Relaxed structures from a DFT study of these cases:
- a Si dangling bond (backed by one Ge, one O and one Si) with added O near the interface of HfO2/SiO2 on Si0.75Ge0.25(001) strained to Si
- a Si dangling bond (backed by one Ge, one O and one Si) near the interface of HfO2/SiO2 on Si0.75Ge0.25(001) strained to Si

They can include metastable forms and reference structures, such as a clean host or a free molecule. Learned potentials proposed many of the starting structures, and made any amorphous part.

A periodic cell (Ge22H3Hf33O131Si100, charge +1), relaxed in HSE06:
289
Lattice="10.8885 0 0 0 10.8885 0 1.0626 -0.3853 38.1647" pbc="T T T"
O 2.831 2.777 0.128
Si 4.04 3.867 0.249
O 8.301 8.154 0.175
Si 9.473 9.278 0.225
Si 1.992 7.078 0.308
Si 4.056 9.412 0.317
Si 1.586 1.759 0.354
Si 7.197 6.997 0.425
Si 7.491 1.815 0.516
Si 9.122 3.584 0.527
Si 0.236 8.148 1.529
Ge 2.812 0.075 1.585
Si 5.665 2.784 1.642
Si 8.506 0.063 1.658
Si 3.06 5.522 1.656
Ge 5.575 8.195 1.66
Ge 0.053 2.768 1.794
Ge 8.286 5.406 1.772
Si 4.282 1.393 2.977
Ge 1.543 4.237 3.024
Si 9.797 6.807 2.996
Si 1.5 9.537 3.005
Ge 7.005 9.635 2.999
Si 4.317 6.82 3.139
Si 9.748 1.308 3.204
Si 6.895 4.106 3.169
Si 5.599 0.061 4.411
Ge 2.915 2.759 4.388
Si 2.896 8.218 4.4
Ge 8.387 8.18 4.379
Si 0.239 -0.028 4.503
Si 8.328 2.731 4.457
Si 0.187 5.529 4.474
Si 5.63 5.491 4.546
Si 1.567 1.39 5.835
Si 6.957 1.391 5.793
Si 4.239 4.128 5.82
Si 9.714 4.113 5.812
Si 1.548 6.886 5.797
Si 9.722 9.543 5.811
Si 4.266 9.568 5.803
Si 7.022 6.851 5.855
Ge 8.339 0.026 7.177
Si 2.946 0.068 7.198
Ge 5.594 2.747 7.187
Si 11.074 2.748 7.195
Ge 2.883 5.502 7.197
Si 8.393 5.496 7.201
Si 5.636 8.214 7.199
Ge 11.054 8.189 7.221
Si 4.264 1.399 8.621
Si 9.718 1.39 8.576
Si 1.509 4.13 8.581
Ge 6.986 4.151 8.587
Si 4.294 6.841 8.581
Si 9.705 6.821 8.631
Ge 1.545 9.625 8.605
Si 6.988 9.553 8.596
Si 2.906 2.821 9.932
Si 5.668 0.054 9.954
Si 11.014 0.059 10.005
Ge 8.35 2.729 9.998
Si 5.614 5.501 9.989
Si 11.065 5.469 9.992
Ge 2.929 8.194 9.987
Si 8.346 8.2 9.976
Si 1.507 1.498 11.241
Si 6.977 6.858 11.335
Si 4.344 9.587 11.294
Si 6.979 1.364 11.419
Si 4.267 4.137 11.373
Si 9.68 4.151 11.355
Si 1.524 6.826 11.371
Si 9.676 9.538 11.408
Ge 2.915 0.115 12.512
Ge 11.034 2.792 12.724
Si 2.977 5.595 12.731
Si 8.324 -0.001 12.816
Si 5.609 2.747 12.757
Ge 8.284 5.47 12.767
Ge 5.67 8.242 12.76
Si 11.071 8.17 12.768
Si 1.627 9.612 13.908
Si 4.282 1.302 14.052
Si 9.741 1.319 14.114
Ge 1.698 4.136 14.066
Si 6.882 4.1 14.192
Si 9.63 6.9 14.18
Si 4.238 6.963 14.19
Ge 6.986 9.594 14.365
Si 0.53 0.176 15.341
Si 2.702 2.425 15.285
Si 8.536 2.873 15.332
Si 3.271 8.799 15.35
Si 5.033 10.453 15.425
O 1.085 5.125 15.525
Si 5.777 5.786 15.487
Si 8.131 7.901 15.63
O 1.545 1.381 15.768
Si 10.435 5.408 15.807
O 9.576 4.051 15.859
O 7.003 6.771 15.946
O 3.177 3.159 16.644
O 8.048 2.074 16.672
O 11.209 10.232 16.746
H 5.264 0.017 16.825
O 2.525 8.662 16.83
O 5.029 5.444 16.893
O 8.89 8.067 17.1
O 10.227 5.808 17.655
Si 1.321 9.342 17.682
O 6.44 3.585 17.968
Si 7.775 2.696 18.139
Si 2.634 3.278 18.155
O 1.076 3.826 18.221
Si 9.849 7.448 18.233
Si 5.271 4.659 18.276
O 11.284 8.145 18.28
O 9.178 3.471 18.545
Si 10.516 4.383 18.693
O 2.724 1.823 18.808
O 3.806 4.191 18.824
O 1.961 10.194 18.886
O 7.349 1.569 19.176
O 5.937 5.553 19.443
Si 2.077 0.685 19.737
O 9.139 7.478 19.69
O 0.577 1.218 20.061
O 6.633 10.071 20.101
O 10.6 4.889 20.191
Si 7.5 0.536 20.4
O 9.105 0.268 20.481
Si 6.377 5.174 20.959
O 2.923 0.501 21.082
Si 10.345 1.009 21.18
O 7.83 4.543 21.225
Si 9.269 7.91 21.286
Hf 5.999 8.791 21.451
O 5.291 4.133 21.588
O 6.36 6.646 21.649
O 10.432 8.898 21.586
O 7.104 1.151 21.822
O 3.266 5.734 21.811
Hf 9.738 4.466 21.924
O 10.027 2.429 21.967
O 4.149 8.217 21.989
O 7.911 8.511 22.047
O 9.376 6.556 22.213
O 2.876 3.118 22.333
O 1.564 7.664 22.288
Si 3.903 4.348 22.354
O 10.896 0.232 22.489
Si 3.032 7.168 22.505
O 5.421 10.239 22.74
Hf 3.152 1.01 22.985
O 11.293 4.773 23.241
Hf 0.684 9.201 23.227
Hf 7.595 6.616 23.439
O 2.562 9.923 23.439
Hf 6.587 0.826 23.711
O 4.916 1.936 23.742
O 1.551 1.791 23.825
O 3.848 4.594 24
O 8.871 4.839 24.033
O 6.486 5.01 23.969
Hf 10.419 1.518 24.11
O 8.405 1.975 24.142
O 3.368 7.203 24.175
O 5.9 7.61 24.156
Hf 1.844 3.806 24.311
Hf 4.442 9.172 24.276
Hf 10.425 6.015 24.848
O 11.452 7.816 24.771
O 8.723 7.42 24.902
O 10.64 10.599 24.889
Hf 5.054 5.917 25.133
O 6.205 10.142 25.067
O 3.7 0.329 25.182
Hf 7.507 3.6 25.157
O 11.01 3.058 25.396
O 1.381 5.475 25.56
O 6.592 1.669 25.693
Hf 4.552 2.187 25.873
O 2.715 2.98 26.017
O 5.592 4.003 26.064
Hf 2.15 7.303 26.144
O 3.707 8.76 26.164
O 6.696 6.264 26.471
O 3.752 6.019 26.641
O 9.796 5.988 26.724
O 8.604 9.753 26.664
Hf 6.818 -0.263 26.931
Hf 8.306 7.568 26.918
Hf 10.523 10.412 26.94
O 1.458 0.759 27.002
O 7.993 3.748 27.049
O 1.28 9.104 27.007
Hf 3.014 10.455 27.052
O 9.93 1.446 27.187
Hf 0.938 2.696 27.308
O 4.696 0.865 27.482
O 6.513 8.8 27.72
Hf 6.517 4.908 28.043
O 1.931 6.878 28.196
O 9.983 7.922 28.15
O 7.264 1.129 28.343
O 10.392 3.906 28.341
Hf 8.877 2.49 28.531
O 2.255 3.764 28.456
O 4.92 3.652 28.593
Hf 3.376 5.456 28.632
O 8.037 6.166 28.677
Hf 9.969 5.852 28.885
O 5.22 6.376 28.989
O 2.774 9.704 29.008
O 10.625 10.314 29.018
Hf 0.836 8.501 29.122
Hf 5.602 1.871 29.366
O 0.925 1.859 29.504
Hf 5.772 8.316 29.55
O 7.306 3.464 29.557
O 5.403 10.47 29.794
O 3.734 1.498 30.046
O 11.065 6.934 30.254
O 9.274 1.863 30.414
Hf 2.358 2.962 30.353
O 2.892 5.096 30.514
O 7.381 8.204 30.535
Hf 10.897 0.476 30.734
Hf 3.604 10.353 30.668
O 9.553 4.639 30.903
O 4.411 8.472 31.045
O 0.919 9.35 31.029
O 5.861 2.491 31.399
Hf 7.938 3.239 31.553
O 1.951 0.844 31.752
O 1.073 3.68 31.816
Si 10.593 4.49 32.12
Si 7.723 8.403 32.1
O 3.522 3.388 32.206
O 7.082 4.916 32.249
Hf 11.171 7.863 32.3
O 9.889 0.089 32.428
O 2.408 7.21 32.415
O 9.183 7.843 32.351
O 7.478 9.947 32.48
Hf 2.529 5.185 32.611
Si 4.837 2.598 32.671
O 7.83 1.703 32.783
O 11.253 5.809 32.759
O 3.222 9.84 32.848
O 6.517 7.585 32.916
O 4.255 1.121 33.037
Si 8.422 0.243 33.084
Si 2.75 0.473 33.144
O 4.74 5.951 33.099
Hf 4.065 7.951 33.122
O 9.785 3.587 33.234
Si 6.388 5.936 33.254
O 5.427 3.308 34.014
O 11.189 8.704 34.097
O 1.928 0.783 34.462
O 2.448 5.203 34.572
O 8.274 0.067 34.708
O 7.191 5.84 34.671
Si 9.991 3.429 34.894
O 3.427 7.608 34.975
O 11.514 2.878 35.245
O 8.804 2.495 35.423
O 9.633 4.901 35.441
O 9.267 7.455 35.419
O 3.491 2.521 35.504
Si 5.114 2.781 35.542
Si 10.761 8.128 35.533
Si 1.959 1.946 35.601
Si 8.49 6.053 35.633
Si 2.45 6.448 35.599
Si 7.815 1.237 35.72
O 6.204 1.562 35.664
O 11.834 6.976 35.886
O 5.439 3.762 36.808
O 10.813 9.191 36.794
O 1.865 1.255 37.063
O 2.854 5.884 37.075
O 7.874 5.987 37.135
O 8.119 0.788 37.233
H 5.773 9.608 37.282
H 10.677 3.636 37.373
O 3.998 7.94 38.008

A periodic cell (Ge22H3Hf33O131Si100, charge -1), relaxed in HSE06:
289
Lattice="10.8885 0 0 0 10.8885 0 1.0626 -0.3853 38.1647" pbc="T T T"
O 2.81 2.715 0.118
O 8.274 8.096 0.166
Si 9.445 9.221 0.226
Si 1.562 1.698 0.345
Si 4.014 3.808 0.254
Si 1.959 7.014 0.301
Si 4.025 9.348 0.317
Si 7.168 6.941 0.42
Si 7.457 1.752 0.51
Si 9.089 3.515 0.526
Si 0.2 8.077 1.523
Ge 2.777 0.008 1.579
Si 5.63 2.713 1.639
Si 8.464 -0.006 1.653
Si 3.018 5.454 1.651
Ge 5.54 8.124 1.656
Ge 10.908 2.692 1.785
Ge 8.249 5.338 1.763
Si 4.245 1.321 2.973
Ge 1.506 4.158 3.016
Si 9.76 6.733 2.989
Si 1.465 9.462 2.997
Ge 6.969 9.56 2.994
Si 4.28 6.745 3.131
Si 9.711 1.231 3.195
Si 6.859 4.034 3.16
Si 5.555 -0.022 4.402
Si 8.286 2.648 4.444
Ge 2.872 2.678 4.383
Si 2.853 8.136 4.391
Ge 8.345 8.098 4.373
Si 0.143 5.443 4.462
Si 5.585 5.407 4.538
Si 0.195 10.777 4.493
Si 1.521 1.304 5.825
Si 6.916 1.304 5.777
Si 4.195 4.043 5.814
Si 9.667 4.026 5.799
Si 1.508 6.791 5.781
Si 6.977 6.764 5.845
Si 4.222 9.482 5.791
Si 9.679 9.456 5.803
Ge 8.289 -0.065 7.166
Si 2.894 -0.028 7.183
Ge 5.547 2.65 7.171
Si 11.022 2.659 7.181
Ge 2.838 5.413 7.193
Si 8.338 5.397 7.189
Si 5.586 8.122 7.188
Ge 11.001 8.078 7.198
Si 4.216 1.299 8.601
Si 9.665 1.301 8.562
Si 1.456 4.036 8.567
Ge 6.929 4.052 8.575
Si 4.251 6.749 8.579
Si 9.652 6.714 8.617
Ge 1.496 9.504 8.572
Si 6.937 9.456 8.582
Si 5.611 -0.05 9.941
Si 2.852 2.714 9.905
Si 10.955 -0.074 9.951
Ge 8.292 2.637 9.99
Si 5.558 5.394 9.986
Si 11.013 5.369 9.985
Ge 2.877 8.096 9.982
Si 8.28 8.084 9.955
Si 1.464 1.336 11.166
Si 9.631 4.045 11.348
Si 6.932 6.735 11.337
Si 4.294 9.484 11.296
Si 6.913 1.265 11.402
Si 4.188 4.038 11.361
Si 1.471 6.732 11.366
Si 9.615 9.425 11.365
Ge 2.871 0.022 12.514
Ge 10.994 2.6 12.618
Si 5.525 2.643 12.733
Si 2.873 5.451 12.742
Si 10.999 8.08 12.745
Ge 8.279 5.399 12.791
Ge 5.595 8.108 12.753
Si 8.243 10.747 12.768
Si 1.563 9.519 13.892
Si 9.678 1.165 14.035
Ge 1.47 4.039 14.002
Si 4.183 1.246 14.079
Si 6.817 3.99 14.141
Si 4.153 6.835 14.195
Si 9.704 6.766 14.231
Ge 6.933 9.446 14.338
Si 8.48 2.734 15.226
Si 0.476 0.104 15.324
Si 2.582 2.437 15.277
Si 10.744 5.007 15.436
Si 3.167 8.681 15.363
Si 4.96 10.338 15.394
O 9.513 3.95 15.507
Si 5.756 5.683 15.458
O 1.466 1.333 15.729
Si 8.141 7.806 15.661
O 6.982 6.68 15.857
O 8.118 2.011 16.64
O 3.091 3.176 16.614
O 11.151 10.194 16.738
H 5.218 -0.118 16.796
O 2.38 8.542 16.822
O 11.284 5.125 16.932
O 5.051 5.347 16.884
O 8.701 8.172 17.154
Si 1.193 9.254 17.702
O 6.729 3.7 17.933
Si 8.036 2.752 18.089
Si 2.737 3.184 18.205
Si 5.43 4.592 18.258
O 11.076 8.172 18.345
O 9.474 3.419 18.393
O 9.584 5.963 18.351
Si 9.574 7.54 18.398
Si 10.681 4.613 18.47
O 1.308 3.748 18.606
O 2.867 1.633 18.668
O 4.066 3.927 18.82
O 1.921 10.087 18.887
O 7.539 1.67 19.176
O 5.963 5.586 19.425
Si 2.124 0.617 19.654
O 8.872 7.989 19.83
O 0.649 1.211 19.993
O 6.696 10.186 20.134
O 10.761 4.872 20.154
Si 7.585 0.647 20.405
O 9.17 0.317 20.592
Si 6.451 5.235 20.924
O 2.958 0.494 21.033
Si 10.46 1.084 21.154
O 7.894 4.585 21.188
Si 9.175 8.091 21.407
Hf 6.05 8.863 21.426
O 5.352 4.227 21.6
O 6.449 6.715 21.626
Hf 9.85 4.577 21.75
O 7.122 1.27 21.813
O 3.287 5.805 21.81
O 10.372 9 21.799
O 10.124 2.492 21.968
O 4.218 8.268 22.055
O 9.332 6.641 22.193
O 2.922 3.177 22.28
Si 3.941 4.412 22.318
O 1.61 7.777 22.28
O 7.853 8.647 22.274
O 11.088 0.339 22.459
Si 3.06 7.235 22.512
O 5.436 10.311 22.725
Hf 3.184 1.064 22.903
O 11.31 4.858 23.244
Hf 0.742 9.295 23.275
Hf 7.61 6.649 23.468
O 2.64 10.001 23.461
Hf 6.617 0.881 23.679
O 4.93 1.973 23.729
O 1.634 1.872 23.843
Hf 10.47 1.619 24.027
O 3.872 4.637 23.978
O 6.492 5.031 23.97
O 8.445 2.032 24.142
O 8.875 4.929 24.131
O 3.374 7.244 24.19
O 5.907 7.619 24.212
Hf 1.877 3.88 24.279
Hf 4.49 9.217 24.267
Hf 10.451 6.071 24.842
O 11.493 7.88 24.795
O 10.674 -0.193 24.863
O 8.758 7.486 24.923
O 6.257 10.173 25.042
Hf 7.552 3.656 25.143
Hf 5.067 5.942 25.132
O 3.754 0.372 25.234
O 11.038 3.112 25.374
O 1.404 5.523 25.571
O 6.613 1.701 25.68
Hf 4.569 2.228 25.846
O 2.744 3.055 26.014
O 5.622 4.043 26.088
Hf 2.179 7.354 26.14
O 3.734 8.806 26.172
O 6.728 6.301 26.478
O 9.83 6.04 26.74
O 3.774 6.056 26.651
O 8.653 9.804 26.663
Hf 6.871 -0.209 26.892
Hf 8.335 7.608 26.911
Hf 10.569 10.484 26.904
O 1.499 0.819 27.008
O 1.305 9.161 27.013
O 8.014 3.78 27.061
Hf 3.058 10.506 27.053
O 9.97 1.506 27.192
Hf 0.963 2.756 27.263
O 4.721 0.942 27.507
O 6.542 8.861 27.713
Hf 6.536 4.941 28.03
O 1.952 6.926 28.202
O 9.993 7.957 28.177
O 7.292 1.165 28.336
O 10.419 3.946 28.343
Hf 8.902 2.533 28.524
O 2.266 3.805 28.454
O 4.928 3.71 28.621
Hf 3.396 5.496 28.626
O 8.055 6.185 28.687
Hf 9.987 5.889 28.873
O 5.232 6.428 28.987
O 2.797 9.737 29.023
O 10.649 10.359 29
Hf 0.847 8.539 29.113
Hf 5.616 1.906 29.339
O 0.935 1.894 29.52
Hf 5.786 8.359 29.528
O 7.313 3.48 29.56
O 5.424 10.505 29.802
O 3.75 1.53 30.05
Hf 2.374 2.991 30.334
O 11.085 6.959 30.261
O 9.28 1.885 30.417
O 2.903 5.13 30.515
O 7.387 8.216 30.525
Hf 10.906 0.504 30.718
Hf 3.631 10.386 30.67
O 9.555 4.647 30.918
O 0.908 9.373 31.029
O 4.438 8.502 31.053
O 5.871 2.503 31.402
Hf 7.943 3.246 31.541
O 1.962 0.849 31.75
O 1.085 3.699 31.812
Si 10.6 4.496 32.125
Si 7.724 8.414 32.087
O 3.53 3.405 32.201
O 7.088 4.925 32.242
O 9.183 7.854 32.348
Hf 11.17 7.875 32.28
O 9.896 0.102 32.421
O 2.409 7.229 32.41
O 7.48 9.96 32.463
Hf 2.529 5.199 32.59
Si 4.84 2.61 32.663
O 7.836 1.714 32.787
O 11.254 5.82 32.763
O 6.527 7.596 32.915
O 3.23 9.848 32.86
O 4.255 1.135 33.036
Si 8.429 0.252 33.067
Si 2.751 0.48 33.138
O 4.745 5.963 33.085
Hf 4.067 7.962 33.109
O 9.804 3.582 33.242
Si 6.391 5.947 33.24
O 5.42 3.312 34.019
O 11.181 8.7 34.097
O 1.918 0.778 34.452
O 2.456 5.19 34.555
O 8.277 0.055 34.691
O 7.186 5.836 34.661
Si 9.992 3.416 34.897
O 3.433 7.595 34.972
O 11.514 2.869 35.257
O 8.805 2.477 35.426
O 9.626 4.884 35.449
O 9.263 7.433 35.417
O 3.485 2.502 35.507
Si 5.107 2.764 35.536
Si 10.758 8.107 35.525
O 6.201 1.546 35.645
Si 1.953 1.929 35.599
Si 8.481 6.034 35.628
Si 2.454 6.431 35.584
Si 7.811 1.219 35.705
O 11.837 6.959 35.871
O 5.427 3.724 36.819
O 10.797 9.153 36.801
O 1.851 1.213 37.048
O 2.839 5.838 37.055
O 7.848 5.952 37.12
O 8.1 0.747 37.214
H 5.742 9.541 37.279
H 10.641 3.561 37.369
O 3.964 7.88 38.009

A periodic cell (Ge22H3Hf33O131Si100, net moment 1 μB), relaxed in HSE06:
289
Lattice="10.8885 0 0 0 10.8885 0 1.0626 -0.3853 38.1647" pbc="T T T"
O 2.841 2.756 0.111
Si 4.044 3.851 0.237
O 8.309 8.133 0.159
Si 9.475 9.263 0.212
Si 1.594 1.738 0.34
Si 1.996 7.059 0.296
Si 4.064 9.388 0.29
Si 7.202 6.98 0.412
Si 7.494 1.795 0.503
Si 9.129 3.559 0.505
Si 0.242 8.132 1.507
Si 8.511 0.044 1.642
Ge 2.823 0.051 1.557
Si 5.671 2.768 1.623
Si 3.064 5.503 1.64
Ge 5.58 8.175 1.639
Ge 8.295 5.383 1.744
Ge 0.059 2.744 1.773
Si 4.29 1.369 2.946
Ge 1.55 4.209 2.995
Si 9.806 6.783 2.962
Si 1.512 9.514 2.978
Ge 7.013 9.61 2.972
Si 6.907 4.085 3.144
Si 4.327 6.797 3.115
Si 9.758 1.283 3.182
Ge 8.396 8.151 4.344
Si 5.606 0.035 4.375
Ge 2.923 2.731 4.355
Si 8.339 2.707 4.428
Si 0.193 5.501 4.434
Si 2.905 8.193 4.371
Si 5.641 5.466 4.519
Si 0.251 10.834 4.475
Si 6.967 1.361 5.749
Si 1.581 1.362 5.801
Si 4.247 4.097 5.782
Si 9.728 4.09 5.776
Si 1.557 6.847 5.75
Si 7.035 6.825 5.822
Si 4.279 9.542 5.766
Si 9.732 9.509 5.771
Ge 8.344 -0.006 7.129
Ge 5.6 2.708 7.14
Si 2.96 0.037 7.16
Si 0.202 2.727 7.154
Ge 2.894 5.473 7.155
Si 8.404 5.467 7.166
Ge 11.06 8.139 7.168
Si 5.65 8.189 7.16
Si 9.726 1.363 8.51
Si 1.534 4.096 8.544
Ge 6.989 4.113 8.528
Si 4.306 6.814 8.53
Ge 1.564 9.562 8.533
Si 4.284 1.361 8.585
Si 9.715 6.791 8.597
Si 6.997 9.53 8.557
Si 5.678 0.016 9.935
Si 11.025 -0.001 9.896
Ge 8.342 2.684 9.934
Si 2.941 2.788 9.898
Si 11.089 5.437 9.944
Si 5.618 5.461 9.927
Ge 2.954 8.167 9.946
Si 8.352 8.18 9.936
Si 1.549 1.38 11.116
Si 4.304 4.108 11.349
Si 9.689 4.096 11.261
Si 1.555 6.798 11.316
Si 6.962 6.827 11.26
Si 4.364 9.545 11.286
Si 9.689 9.544 11.338
Si 6.99 1.333 11.392
Ge 2.936 0.086 12.511
Ge 11.039 2.639 12.54
Si 2.977 5.536 12.698
Ge 8.308 5.458 12.661
Si 11.088 8.175 12.663
Si 8.335 -0.027 12.791
Si 5.654 2.727 12.758
Ge 5.667 8.165 12.752
Ge 1.561 4.055 13.839
Si 1.633 9.567 13.883
Si 9.713 6.834 14.005
Si 4.272 1.321 14.055
Si 9.761 1.309 14.073
Si 6.986 4.096 14.149
Si 4.221 6.894 14.204
Ge 7.035 9.503 14.323
Si 2.616 2.496 15.24
Si 0.535 0.152 15.303
Si 8.734 2.994 15.318
Si 10.96 5.274 15.272
Si 5.843 5.742 15.446
Si 3.241 8.744 15.366
Si 5.042 10.398 15.377
Si 8.271 7.801 15.627
O 1.549 1.364 15.716
O 9.846 4.133 15.75
O 7.067 6.738 15.864
O 0.993 6.111 16.185
O 8.184 2.228 16.649
O 3.056 3.279 16.577
O 11.193 10.23 16.708
H 5.304 -0.052 16.777
O 5.145 5.378 16.866
O 2.526 8.715 16.855
O 8.925 8.044 17.106
Si 1.283 9.355 17.692
Si 2.587 3.379 18.123
O 6.483 3.533 18.077
Si 7.875 2.712 18.163
O 9.995 5.89 18.215
O 1.065 3.944 18.259
Si 5.321 4.636 18.28
Si 9.813 7.483 18.361
O 11.226 8.258 18.402
O 2.685 1.899 18.743
O 9.24 3.451 18.656
O 3.832 4.207 18.779
Si 10.513 4.48 18.821
O 1.942 10.271 18.853
O 7.477 1.474 19.098
O 5.942 5.567 19.451
Si 2.059 0.763 19.685
O 9.02 7.763 19.785
O 0.561 1.283 20.059
O 6.667 10.069 20.131
Si 7.533 0.54 20.402
O 10.73 4.703 20.396
O 9.126 0.256 20.614
O 2.922 0.584 21.032
Si 6.374 5.184 20.967
Si 10.388 1.033 21.221
O 7.813 4.53 21.252
Si 9.191 7.986 21.381
Hf 5.992 8.793 21.452
O 5.266 4.163 21.598
O 6.363 6.656 21.667
O 7.062 1.209 21.786
O 3.239 5.764 21.836
O 10.344 8.945 21.792
Hf 9.705 4.461 21.991
O 10.023 2.409 22.072
O 4.149 8.232 22.055
O 9.306 6.571 22.226
O 7.841 8.552 22.199
O 2.84 3.154 22.339
O 1.552 7.711 22.316
Si 3.876 4.374 22.359
O 11.046 0.28 22.498
Si 3.01 7.193 22.538
O 5.415 10.255 22.734
Hf 3.124 1.04 22.939
O 11.268 4.809 23.318
Hf 0.693 9.239 23.296
O 2.591 9.963 23.449
Hf 7.57 6.634 23.485
Hf 6.572 0.85 23.677
O 4.883 1.936 23.732
O 1.576 1.825 23.889
O 3.833 4.603 24.014
O 6.462 5.009 23.99
Hf 10.428 1.546 24.113
O 8.845 4.867 24.112
O 8.396 1.984 24.165
O 3.341 7.212 24.21
O 5.874 7.606 24.213
Hf 1.835 3.834 24.34
Hf 4.44 9.193 24.283
O 11.455 7.83 24.826
Hf 10.417 6.034 24.893
O 8.719 7.439 24.945
O 10.632 10.613 24.897
O 6.213 10.157 25.051
O 3.704 0.336 25.233
Hf 7.491 3.608 25.178
Hf 5.035 5.918 25.154
O 10.994 3.067 25.423
O 1.367 5.486 25.623
O 6.565 1.677 25.687
Hf 4.529 2.189 25.866
O 2.706 3.008 26.056
O 5.577 4.008 26.098
Hf 2.15 7.318 26.172
O 3.702 8.776 26.186
O 6.69 6.268 26.495
O 3.747 6.026 26.673
O 8.603 9.764 26.682
O 9.777 5.995 26.77
Hf 6.821 -0.245 26.91
Hf 8.294 7.578 26.943
Hf 10.522 10.426 26.949
O 1.451 0.772 27.021
O 1.275 9.12 27.036
O 7.978 3.751 27.075
Hf 3.015 10.471 27.071
O 9.923 1.453 27.205
Hf 0.93 2.709 27.319
O 4.685 0.9 27.511
O 6.498 8.824 27.723
Hf 6.503 4.915 28.06
O 1.935 6.899 28.23
O 9.969 7.93 28.183
O 7.253 1.136 28.342
O 10.379 3.91 28.364
Hf 8.866 2.494 28.54
O 2.233 3.782 28.483
O 4.9 3.679 28.635
Hf 3.371 5.466 28.653
O 8.018 6.169 28.71
Hf 9.95 5.854 28.906
O 5.21 6.395 29.009
O 2.766 9.712 29.035
O 10.616 10.324 29.031
Hf 0.826 8.506 29.136
Hf 5.588 1.877 29.36
O 0.915 1.863 29.524
O 7.29 3.458 29.571
Hf 5.763 8.332 29.55
O 5.397 10.48 29.811
O 3.724 1.503 30.061
O 11.057 6.932 30.274
O 9.259 1.863 30.43
Hf 2.351 2.965 30.362
O 2.887 5.101 30.538
O 7.374 8.213 30.535
Hf 10.886 0.479 30.742
Hf 3.602 10.361 30.683
O 9.536 4.637 30.92
O 0.898 9.351 31.045
O 4.409 8.477 31.059
O 5.85 2.485 31.407
Hf 7.923 3.23 31.558
O 1.942 0.837 31.764
O 1.06 3.678 31.826
Si 10.579 4.484 32.131
Si 7.71 8.402 32.1
O 3.507 3.381 32.223
O 7.07 4.913 32.247
Hf 11.156 7.855 32.299
O 9.876 0.088 32.438
O 2.394 7.206 32.422
O 9.168 7.84 32.36
O 7.462 9.945 32.485
Hf 2.512 5.179 32.615
Si 4.825 2.59 32.673
O 7.813 1.699 32.799
O 11.237 5.802 32.776
O 6.505 7.582 32.916
O 3.212 9.832 32.864
O 4.246 1.113 33.045
Si 8.409 0.239 33.087
O 4.731 5.945 33.104
Hf 4.054 7.945 33.12
Si 2.739 0.465 33.151
O 9.774 3.573 33.242
Si 6.378 5.933 33.251
O 5.423 3.301 34.014
O 11.185 8.701 34.097
O 1.917 0.773 34.468
O 2.439 5.19 34.578
O 8.264 0.053 34.71
O 7.186 5.835 34.665
Si 9.982 3.418 34.898
O 3.42 7.599 34.979
O 11.508 2.87 35.245
O 8.797 2.483 35.433
O 9.626 4.891 35.443
O 9.263 7.445 35.414
O 3.484 2.516 35.502
Si 5.107 2.774 35.538
Si 10.758 8.12 35.528
Si 1.952 1.941 35.599
Si 8.485 6.044 35.625
Si 2.444 6.438 35.598
Si 7.805 1.224 35.718
O 6.195 1.552 35.666
O 11.829 6.969 35.889
O 5.438 3.758 36.798
O 10.809 9.187 36.784
O 1.863 1.242 37.056
O 2.847 5.862 37.069
O 7.864 5.977 37.123
O 8.109 0.763 37.227
H 5.78 9.578 37.251
H 10.686 3.607 37.352
O 4.007 7.913 37.986
